Relaxed structures from a DFT study of an adlayer of PF3 on Co/Si-terminated CoSi(100)

They can include metastable forms and reference structures, such as a clean host or a free molecule. Learned potentials proposed many of the starting structures, and made any amorphous part.

A slab (Co48F18P6Si48), relaxed in rev-vdW-DF2 with the first 48 atoms held:
120
Lattice="12.4992 0 0 -3.1248 9.3744 0 0 0 25" pbc="T T F"
Co 0 2.219 6
Co 6.25 2.219 6
Co 3.125 5.344 6
Co 9.374 5.344 6
Co 0 8.469 6
Co 6.25 8.469 6
Si 0.983 0 6.055
Si 7.232 0 6.055
Si 4.107 3.125 6.055
Si 10.357 3.125 6.055
Si 0.983 6.25 6.055
Si 7.232 6.25 6.055
Si 4.687 0.58 6.874
Si 10.937 0.58 6.874
Co 2.468 1.562 6.929
Co 8.718 1.562 6.929
Si 1.562 3.704 6.874
Si 7.812 3.704 6.874
Co -0.657 4.687 6.929
Co 5.593 4.687 6.929
Si -1.562 6.829 6.874
Si 4.687 6.829 6.874
Co 2.468 7.812 6.929
Co 8.718 7.812 6.929
Co 4.687 2.468 8.21
Co 10.937 2.468 8.21
Co 1.562 5.593 8.21
Co 7.812 5.593 8.21
Co -1.562 8.718 8.21
Co 4.687 8.718 8.21
Si 0.58 1.562 8.264
Si 6.829 1.562 8.264
Si 3.704 4.687 8.264
Si 9.954 4.687 8.264
Si 0.58 7.812 8.264
Si 6.829 7.812 8.264
Co 5.344 0 9.139
Co 11.594 0 9.139
Si 3.125 0.983 9.084
Si 9.374 0.983 9.084
Co 2.219 3.125 9.139
Co 8.469 3.125 9.139
Si 0 4.107 9.084
Si 6.25 4.107 9.084
Co -0.906 6.25 9.139
Co 5.344 6.25 9.139
Si 3.125 7.232 9.084
Si 9.374 7.232 9.084
Co 0.016 2.219 10.418
Co 6.263 2.222 10.422
Co 3.14 5.344 10.419
Co 9.388 5.347 10.422
Co 0.013 8.471 10.422
Co 6.265 8.469 10.419
Si 0.985 0.008 10.491
Si 7.239 0.003 10.491
Si 4.109 3.132 10.491
Si 10.364 3.128 10.49
Si 0.99 6.253 10.491
Si 7.234 6.257 10.491
Si 4.704 0.571 11.291
Si 10.952 0.561 11.3
Co 2.461 1.562 11.346
Co 8.713 1.568 11.341
Si 1.578 3.686 11.3
Si 7.829 3.696 11.291
Co -0.661 4.693 11.341
Co 5.585 4.687 11.345
Si -1.546 6.821 11.291
Si 4.703 6.81 11.3
Co 2.464 7.818 11.341
Co 8.71 7.812 11.346
Co 4.724 2.445 12.597
Co 10.981 2.433 12.599
Co 1.607 5.558 12.599
Co 7.848 5.57 12.597
Co -1.526 8.695 12.597
Co 4.732 8.683 12.599
Si 0.588 1.484 12.898
Si 6.851 1.501 12.861
Si 3.713 4.609 12.898
Si 9.976 4.626 12.861
Si 6.838 7.733 12.898
Si 0.602 7.751 12.861
Si 3.209 0.873 13.421
Si 9.437 0.891 13.425
Si 0.063 4.016 13.426
Si 6.334 3.998 13.42
Si 3.188 7.14 13.426
Si 9.458 7.123 13.422
Co 2.216 2.975 13.57
Co 8.492 3.017 13.555
Co -0.882 6.142 13.556
Co 5.341 6.1 13.57
Co 8.465 9.225 13.57
Co 2.243 9.266 13.556
P 5.706 0.224 15.572
P 2.265 3.02 15.639
P 8.831 3.35 15.571
P 5.391 6.144 15.639
P -0.543 6.475 15.572
P 8.505 9.28 15.639
F 7.168 0.006 16.13
F 5.486 1.692 16.117
F 10.293 3.131 16.13
F 8.614 4.82 16.115
F 0.919 6.258 16.129
F -0.763 7.944 16.116
F 10.317 0.289 16.432
F 0.094 0.911 16.376
F 0.964 3.424 16.442
F 3.252 4.002 16.376
F 4.087 6.537 16.442
F 6.371 7.133 16.376
F 2.639 1.726 16.466
F 5.776 4.853 16.466
F 8.899 7.998 16.475
F 8.059 2.596 16.715
F -1.313 5.72 16.715
F 1.811 8.842 16.715

A slab (Co48F18P6Si48), relaxed in rev-vdW-DF2 with the first 48 atoms held:
120
Lattice="12.4992 0 0 -3.1248 9.3744 0 0 0 25" pbc="T T F"
Co 0 2.219 6
Co 6.25 2.219 6
Co 3.125 5.344 6
Co 9.374 5.344 6
Co 0 8.469 6
Co 6.25 8.469 6
Si 0.983 0 6.055
Si 7.232 0 6.055
Si 4.107 3.125 6.055
Si 10.357 3.125 6.055
Si 0.983 6.25 6.055
Si 7.232 6.25 6.055
Si 4.687 0.58 6.874
Si 10.937 0.58 6.874
Co 2.468 1.562 6.929
Co 8.718 1.562 6.929
Si 1.562 3.704 6.874
Si 7.812 3.704 6.874
Co -0.657 4.687 6.929
Co 5.593 4.687 6.929
Si -1.562 6.829 6.874
Si 4.687 6.829 6.874
Co 2.468 7.812 6.929
Co 8.718 7.812 6.929
Co 4.687 2.468 8.21
Co 10.937 2.468 8.21
Co 1.562 5.593 8.21
Co 7.812 5.593 8.21
Co -1.562 8.718 8.21
Co 4.687 8.718 8.21
Si 0.58 1.562 8.264
Si 6.829 1.562 8.264
Si 3.704 4.687 8.264
Si 9.954 4.687 8.264
Si 0.58 7.812 8.264
Si 6.829 7.812 8.264
Co 5.344 0 9.139
Co 11.594 0 9.139
Si 3.125 0.983 9.084
Si 9.374 0.983 9.084
Co 2.219 3.125 9.139
Co 8.469 3.125 9.139
Si 0 4.107 9.084
Si 6.25 4.107 9.084
Co -0.906 6.25 9.139
Co 5.344 6.25 9.139
Si 3.125 7.232 9.084
Si 9.374 7.232 9.084
Co 0.013 2.222 10.422
Co 6.265 2.219 10.418
Co 3.138 5.346 10.422
Co 9.39 5.344 10.418
Co 0.016 8.469 10.418
Co 6.263 8.471 10.422
Si 0.99 0.003 10.491
Si 7.234 0.008 10.491
Si 4.115 3.128 10.491
Si 10.359 3.132 10.491
Si 0.985 6.257 10.491
Si 7.24 6.253 10.49
Si 4.703 0.561 11.3
Si 10.954 0.572 11.291
Co 2.463 1.568 11.341
Co 8.71 1.563 11.346
Si 1.579 3.696 11.291
Si 7.828 3.686 11.3
Co -0.664 4.688 11.346
Co 5.588 4.693 11.341
Si -1.547 6.811 11.3
Si 4.704 6.821 11.29
Co 2.461 7.812 11.345
Co 8.713 7.818 11.341
Co 4.732 2.433 12.599
Co 10.973 2.445 12.597
Co 1.599 5.57 12.598
Co 7.856 5.558 12.599
Co -1.518 8.683 12.599
Co 4.724 8.695 12.597
Si 0.602 1.501 12.861
Si 6.838 1.484 12.898
Si 3.726 4.625 12.861
Si 9.963 4.608 12.898
Si 0.588 7.733 12.898
Si 6.851 7.751 12.861
Si 3.188 0.89 13.427
Si 9.458 0.873 13.421
Si 0.084 3.998 13.422
Si 6.312 4.016 13.425
Si 3.209 7.122 13.42
Si 9.436 7.141 13.425
Co 2.243 3.017 13.556
Co 8.465 2.975 13.57
Co -0.91 6.101 13.57
Co 5.368 6.142 13.555
Co 2.216 9.224 13.57
Co 8.492 9.267 13.555
P 11.956 0.226 15.571
P 8.507 3.027 15.639
P 2.581 3.348 15.573
P -0.87 6.155 15.639
P 5.705 6.474 15.571
P 2.273 9.262 15.638
F 0.92 0.007 16.129
F 11.74 1.696 16.115
F 4.044 3.134 16.13
F 2.358 4.816 16.118
F 7.166 6.253 16.131
F 5.489 7.944 16.114
F 4.103 0.298 16.448
F 6.397 0.856 16.376
F 7.193 3.402 16.434
F 9.467 4.035 16.377
F -2.18 6.548 16.433
F 0.1 7.153 16.377
F 8.909 1.746 16.474
F -0.486 4.869 16.475
F 2.639 7.961 16.459
F 1.813 2.59 16.716
F 4.932 5.722 16.715
F 8.06 8.846 16.715

A slab (Co48F21P7Si48), relaxed in rev-vdW-DF2 with the first 48 atoms held:
124
Lattice="12.4992 0 0 -3.1248 9.3744 0 0 0 25" pbc="T T F"
Co 0 2.219 6
Co 6.25 2.219 6
Co 3.125 5.344 6
Co 9.374 5.344 6
Co 0 8.469 6
Co 6.25 8.469 6
Si 0.983 0 6.055
Si 7.232 0 6.055
Si 4.107 3.125 6.055
Si 10.357 3.125 6.055
Si 0.983 6.25 6.055
Si 7.232 6.25 6.055
Si 4.687 0.58 6.874
Si 10.937 0.58 6.874
Co 2.468 1.562 6.929
Co 8.718 1.562 6.929
Si 1.562 3.704 6.874
Si 7.812 3.704 6.874
Co -0.657 4.687 6.929
Co 5.593 4.687 6.929
Si -1.562 6.829 6.874
Si 4.687 6.829 6.874
Co 2.468 7.812 6.929
Co 8.718 7.812 6.929
Co 4.687 2.468 8.21
Co 10.937 2.468 8.21
Co 1.562 5.593 8.21
Co 7.812 5.593 8.21
Co -1.562 8.718 8.21
Co 4.687 8.718 8.21
Si 0.58 1.562 8.264
Si 6.829 1.562 8.264
Si 3.704 4.687 8.264
Si 9.954 4.687 8.264
Si 0.58 7.812 8.264
Si 6.829 7.812 8.264
Co 5.344 0 9.139
Co 11.594 0 9.139
Si 3.125 0.983 9.084
Si 9.374 0.983 9.084
Co 2.219 3.125 9.139
Co 8.469 3.125 9.139
Si 0 4.107 9.084
Si 6.25 4.107 9.084
Co -0.906 6.25 9.139
Co 5.344 6.25 9.139
Si 3.125 7.232 9.084
Si 9.374 7.232 9.084
Co 0.011 2.217 10.42
Co 6.269 2.219 10.42
Co 3.14 5.348 10.419
Co 9.389 5.343 10.421
Co 0.017 8.47 10.416
Co 6.261 8.473 10.425
Si 0.985 0.003 10.487
Si 7.239 0.005 10.504
Si 4.115 3.128 10.484
Si 10.36 3.123 10.491
Si 0.988 6.26 10.487
Si 7.235 6.262 10.489
Si 4.705 0.564 11.294
Si 10.945 0.56 11.309
Co 2.46 1.57 11.332
Si 1.577 3.697 11.284
Si 7.831 3.69 11.292
Co -0.662 4.689 11.338
Co 5.586 4.687 11.334
Si -1.543 6.814 11.293
Si 4.705 6.819 11.303
Co 2.465 7.817 11.345
Co 8.71 7.817 11.347
Co 8.712 1.563 11.369
Co 4.73 2.436 12.59
Co 10.974 2.436 12.601
Co 1.599 5.57 12.591
Co 7.846 5.571 12.588
Co -1.516 8.683 12.587
Co 4.732 8.686 12.626
Si 0.592 1.496 12.854
Si 6.853 1.483 12.902
Si 3.716 4.621 12.857
Si 9.97 4.624 12.853
Si 0.592 7.742 12.882
Si 6.847 7.746 12.913
Si 3.182 0.895 13.406
Si 0.074 3.997 13.409
Si 6.326 3.99 13.401
Si 3.193 7.138 13.435
Si 9.452 7.125 13.423
Si 9.458 0.894 13.484
Co 2.228 3.013 13.544
Co 8.483 3.026 13.57
Co -0.893 6.11 13.569
Co 5.348 6.095 13.559
Co 2.209 9.249 13.561
Co 8.511 9.247 13.578
P 12.147 0.07 15.58
P 5.312 0.168 15.613
P 2.471 3.364 15.566
P 8.75 3.509 15.565
P 5.532 6.101 15.62
P -0.648 6.187 15.627
F 1.193 0.047 15.924
F 8.619 5.043 15.948
F 2.325 4.863 16.049
F 5.994 1.476 16.156
F 3.872 3.093 16.232
F 10.162 3.278 16.214
F 0.53 7.056 16.22
F 11.789 1.405 16.331
F 6.634 7.021 16.256
F 3.922 0.346 16.351
F 5.912 4.774 16.394
F -0.338 4.881 16.461
F 4.346 6.52 16.56
F -1.793 6.733 16.565
F 2.827 8.543 16.64
F 1.586 2.704 16.683
F 8.571 8.472 16.733
F 7.914 2.948 16.775
F 8.816 0.236 16.912
P 9.017 0.428 18.494
F 7.497 0.707 18.862
F 5.921 8.261 18.884

A slab (Co48F21P7Si48), relaxed in rev-vdW-DF2 with the first 48 atoms held:
124
Lattice="12.4992 0 0 -3.1248 9.3744 0 0 0 25" pbc="T T F"
Co 0 2.219 6
Co 6.25 2.219 6
Co 3.125 5.344 6
Co 9.374 5.344 6
Co 0 8.469 6
Co 6.25 8.469 6
Si 0.983 0 6.055
Si 7.232 0 6.055
Si 4.107 3.125 6.055
Si 10.357 3.125 6.055
Si 0.983 6.25 6.055
Si 7.232 6.25 6.055
Si 4.687 0.58 6.874
Si 10.937 0.58 6.874
Co 2.468 1.562 6.929
Co 8.718 1.562 6.929
Si 1.562 3.704 6.874
Si 7.812 3.704 6.874
Co -0.657 4.687 6.929
Co 5.593 4.687 6.929
Si -1.562 6.829 6.874
Si 4.687 6.829 6.874
Co 2.468 7.812 6.929
Co 8.718 7.812 6.929
Co 4.687 2.468 8.21
Co 10.937 2.468 8.21
Co 1.562 5.593 8.21
Co 7.812 5.593 8.21
Co -1.562 8.718 8.21
Co 4.687 8.718 8.21
Si 0.58 1.562 8.264
Si 6.829 1.562 8.264
Si 3.704 4.687 8.264
Si 9.954 4.687 8.264
Si 0.58 7.812 8.264
Si 6.829 7.812 8.264
Co 5.344 0 9.139
Co 11.594 0 9.139
Si 3.125 0.983 9.084
Si 9.374 0.983 9.084
Co 2.219 3.125 9.139
Co 8.469 3.125 9.139
Si 0 4.107 9.084
Si 6.25 4.107 9.084
Co -0.906 6.25 9.139
Co 5.344 6.25 9.139
Si 3.125 7.232 9.084
Si 9.374 7.232 9.084
Co 6.267 2.224 10.421
Co 3.143 5.338 10.402
Co 9.392 5.331 10.434
Co 0.012 8.47 10.417
Co 6.281 8.49 10.427
Si 0.977 0.009 10.492
Si 7.247 0.024 10.474
Co -0.029 2.199 10.474
Si 4.111 3.131 10.473
Si 10.358 3.103 10.53
Si 0.992 6.256 10.465
Si 7.242 6.261 10.479
Si 4.708 0.574 11.281
Co 2.464 1.569 11.33
Si 1.572 3.685 11.286
Si 7.836 3.682 11.313
Co 5.58 4.701 11.311
Si -1.53 6.812 11.271
Si 4.701 6.818 11.274
Co 2.463 7.828 11.311
Co 8.707 7.821 11.336
Si 10.96 0.597 11.377
Co 8.751 1.569 11.367
Co -0.672 4.655 11.382
Co 1.632 5.588 12.549
Co 4.715 2.447 12.574
Co 7.831 5.573 12.591
Co -1.518 8.695 12.584
Co 4.706 8.679 12.561
Si 6.827 1.506 12.848
Si 3.721 4.623 12.848
Si 0.608 7.774 12.817
Si 0.652 1.442 12.901
Si 9.948 4.638 12.884
Si 6.835 7.728 12.89
Co 11.033 2.441 13.06
Si 9.349 0.798 13.438
Si 3.21 0.88 13.413
Si 6.263 4.033 13.37
Si 0.174 4.112 13.449
Si 9.488 7.083 13.353
Si 3.172 7.15 13.381
Co 5.318 6.134 13.548
Co -0.861 6.179 13.521
Co 2.257 3.001 13.551
Co 8.391 3.013 13.624
Co 8.486 9.145 13.641
Co 2.233 9.261 13.561
P 11.04 2.533 15.133
P -0.41 6.624 15.501
P 5.643 0.122 15.612
P 2.498 3.066 15.618
P 5.095 6.428 15.591
P 7.935 3.433 15.652
P 8.67 8.623 15.675
F -0.116 2.346 15.936
F 10.623 3.834 15.932
F 1.09 6.409 15.91
F -0.523 8.145 15.949
F 10.234 1.52 16.046
F 6.386 3.389 16.008
F 9.251 7.168 15.988
F 5.066 7.937 16.041
F 7.014 0.759 16.078
F 8.223 4.917 16.073
F 3.914 3.456 16.172
F 3.722 6.008 16.247
F 4.71 1.082 16.43
F 2.28 1.765 16.475
F 1.674 4.043 16.536
F 7.433 8.463 16.631
F 2.493 8.332 16.666
F -2.889 9.365 16.693
F 6.014 5.915 16.756
F -1.043 6.012 16.802
F 8.386 2.781 17.014

A slab (Co48F21P7Si48), relaxed in rev-vdW-DF2 with the first 48 atoms held:
124
Lattice="12.4992 0 0 -3.1248 9.3744 0 0 0 25" pbc="T T F"
Co 0 2.219 6
Co 6.25 2.219 6
Co 3.125 5.344 6
Co 9.374 5.344 6
Co 0 8.469 6
Co 6.25 8.469 6
Si 0.983 0 6.055
Si 7.232 0 6.055
Si 4.107 3.125 6.055
Si 10.357 3.125 6.055
Si 0.983 6.25 6.055
Si 7.232 6.25 6.055
Si 4.687 0.58 6.874
Si 10.937 0.58 6.874
Co 2.468 1.562 6.929
Co 8.718 1.562 6.929
Si 1.562 3.704 6.874
Si 7.812 3.704 6.874
Co -0.657 4.687 6.929
Co 5.593 4.687 6.929
Si -1.562 6.829 6.874
Si 4.687 6.829 6.874
Co 2.468 7.812 6.929
Co 8.718 7.812 6.929
Co 4.687 2.468 8.21
Co 10.937 2.468 8.21
Co 1.562 5.593 8.21
Co 7.812 5.593 8.21
Co -1.562 8.718 8.21
Co 4.687 8.718 8.21
Si 0.58 1.562 8.264
Si 6.829 1.562 8.264
Si 3.704 4.687 8.264
Si 9.954 4.687 8.264
Si 0.58 7.812 8.264
Si 6.829 7.812 8.264
Co 5.344 0 9.139
Co 11.594 0 9.139
Si 3.125 0.983 9.084
Si 9.374 0.983 9.084
Co 2.219 3.125 9.139
Co 8.469 3.125 9.139
Si 0 4.107 9.084
Si 6.25 4.107 9.084
Co -0.906 6.25 9.139
Co 5.344 6.25 9.139
Si 3.125 7.232 9.084
Si 9.374 7.232 9.084
Co 0.015 2.223 10.419
Co 6.264 2.219 10.421
Co 3.136 5.348 10.425
Co 9.392 5.345 10.416
Co 0.019 8.468 10.42
Co 6.26 8.467 10.42
Si 0.99 0.003 10.484
Si 4.111 3.137 10.489
Si 10.363 3.135 10.487
Si 0.989 6.255 10.504
Si 7.235 6.253 10.487
Si 4.11 9.373 10.491
Si 4.706 0.565 11.292
Si 10.952 0.572 11.284
Co 2.461 1.562 11.334
Co 8.712 1.564 11.338
Si 1.58 3.694 11.303
Si 7.831 3.689 11.293
Co -0.66 4.692 11.345
Co 5.585 4.692 11.347
Si -1.545 6.814 11.294
Si 4.695 6.809 11.309
Co 8.709 7.819 11.331
Co 2.463 7.813 11.368
Co 4.721 2.446 12.588
Co 10.973 2.445 12.591
Co 1.607 5.561 12.625
Co 7.858 5.559 12.587
Co -1.52 8.686 12.59
Co 4.724 8.685 12.601
Si 0.591 1.496 12.857
Si 6.845 1.499 12.853
Si 3.722 4.621 12.913
Si 9.966 4.617 12.882
Si 0.604 7.733 12.902
Si 6.842 7.745 12.854
Si 3.201 0.866 13.401
Si 9.449 0.872 13.409
Si 0.068 4.013 13.435
Si 6.327 4 13.423
Si 9.431 7.144 13.406
Si 3.208 7.144 13.484
Co 8.477 9.262 13.544
Co 2.223 2.971 13.559
Co 8.481 2.985 13.569
Co -0.916 6.124 13.561
Co 5.386 6.122 13.578
Co 2.233 9.275 13.57
P 11.845 0.238 15.566
P 5.624 0.383 15.565
P 2.407 2.975 15.62
P 8.726 3.061 15.627
P 5.897 6.319 15.58
P -0.938 6.415 15.613
F 5.496 1.917 15.949
F 7.443 6.296 15.924
F 11.698 1.736 16.051
F 7.036 0.148 16.215
F 9.906 3.926 16.22
F -0.257 7.723 16.158
F -2.38 9.341 16.234
F 3.506 3.895 16.258
F 5.538 7.652 16.333
F 2.788 1.647 16.392
F 10.171 6.592 16.35
F 9.033 1.754 16.461
F 1.22 3.391 16.561
F 7.583 3.609 16.565
F -0.299 5.415 16.638
F 5.447 5.344 16.731
F 7.834 8.951 16.682
F 1.661 9.198 16.774
F 2.565 6.485 16.907
P 2.758 6.685 18.49
F 2.803 5.145 18.886
F 1.232 6.948 18.852

A slab (Co48F21P7Si48), relaxed in rev-vdW-DF2 with the first 48 atoms held:
124
Lattice="12.4992 0 0 -3.1248 9.3744 0 0 0 25" pbc="T T F"
Co 0 2.219 6
Co 6.25 2.219 6
Co 3.125 5.344 6
Co 9.374 5.344 6
Co 0 8.469 6
Co 6.25 8.469 6
Si 0.983 0 6.055
Si 7.232 0 6.055
Si 4.107 3.125 6.055
Si 10.357 3.125 6.055
Si 0.983 6.25 6.055
Si 7.232 6.25 6.055
Si 4.687 0.58 6.874
Si 10.937 0.58 6.874
Co 2.468 1.562 6.929
Co 8.718 1.562 6.929
Si 1.562 3.704 6.874
Si 7.812 3.704 6.874
Co -0.657 4.687 6.929
Co 5.593 4.687 6.929
Si -1.562 6.829 6.874
Si 4.687 6.829 6.874
Co 2.468 7.812 6.929
Co 8.718 7.812 6.929
Co 4.687 2.468 8.21
Co 10.937 2.468 8.21
Co 1.562 5.593 8.21
Co 7.812 5.593 8.21
Co -1.562 8.718 8.21
Co 4.687 8.718 8.21
Si 0.58 1.562 8.264
Si 6.829 1.562 8.264
Si 3.704 4.687 8.264
Si 9.954 4.687 8.264
Si 0.58 7.812 8.264
Si 6.829 7.812 8.264
Co 5.344 0 9.139
Co 11.594 0 9.139
Si 3.125 0.983 9.084
Si 9.374 0.983 9.084
Co 2.219 3.125 9.139
Co 8.469 3.125 9.139
Si 0 4.107 9.084
Si 6.25 4.107 9.084
Co -0.906 6.25 9.139
Co 5.344 6.25 9.139
Si 3.125 7.232 9.084
Si 9.374 7.232 9.084
Co 0.012 2.216 10.406
Co 6.274 2.211 10.434
Co 9.386 5.344 10.415
Co 3.147 5.352 10.419
Co 0.017 8.478 10.417
Si 0.984 0.01 10.472
Si 4.118 3.13 10.476
Si 10.361 3.122 10.48
Si 0.992 6.263 10.474
Si 7.228 6.265 10.484
Co 6.231 8.471 10.456
Si 4.111 9.367 10.55
Si 4.715 0.558 11.307
Si 10.935 0.557 11.318
Co 2.459 1.571 11.316
Si 1.577 3.689 11.279
Si 7.839 3.693 11.279
Co -0.658 4.699 11.315
Co 5.582 4.692 11.329
Si -1.539 6.823 11.275
Si 4.695 6.82 11.336
Co 2.469 7.811 11.344
Co 8.721 7.817 11.323
Co 8.717 1.539 11.445
Co 4.714 2.446 12.584
Co 11.011 2.471 12.576
Co 1.589 5.554 12.572
Co 7.849 5.591 12.572
Co -1.519 8.697 12.567
Si 0.603 1.498 12.846
Si 9.983 4.657 12.822
Si 0.59 7.754 12.848
Co 4.737 8.602 12.828
Si 6.832 1.52 12.891
Si 3.703 4.596 12.872
Si 6.887 7.711 12.886
Si 3.169 0.9 13.38
Si 0.059 4.019 13.389
Si 6.347 3.992 13.371
Si 3.125 7.076 13.43
Si 9.469 7.126 13.4
Co 2.208 2.987 13.549
Co 8.489 3.114 13.532
Co -0.887 6.138 13.54
Co 8.541 9.237 13.537
Si 9.579 1.05 13.596
Co 5.316 6.026 13.62
Co 2.171 9.25 13.606
P 5.133 9.069 14.996
P 8.782 3.576 15.543
P 2.018 3.159 15.607
P -0.587 6.247 15.593
P 8.841 9.232 15.603
P 4.901 0.116 15.685
P 5.325 5.546 15.676
F 4.117 8.058 15.743
F 9.061 5.096 15.899
F 6.315 8.45 15.874
F 3.354 0.048 16.023
F 7.803 0.858 16
F 5.221 3.991 15.976
F 0.917 0.221 16.088
F 0.841 6.724 16.062
F 5.23 1.543 16.243
F 0.609 2.804 16.226
F 2.148 4.614 16.192
F 10.017 2.978 16.301
F 8.67 7.903 16.428
F -0.695 4.98 16.518
F 6.615 5.856 16.521
F -1.41 7.199 16.526
F 11.206 0.809 16.592
F 2.88 2.461 16.714
F 7.708 3.326 16.66
F 4.281 5.939 16.782
F 2.208 8.705 16.976
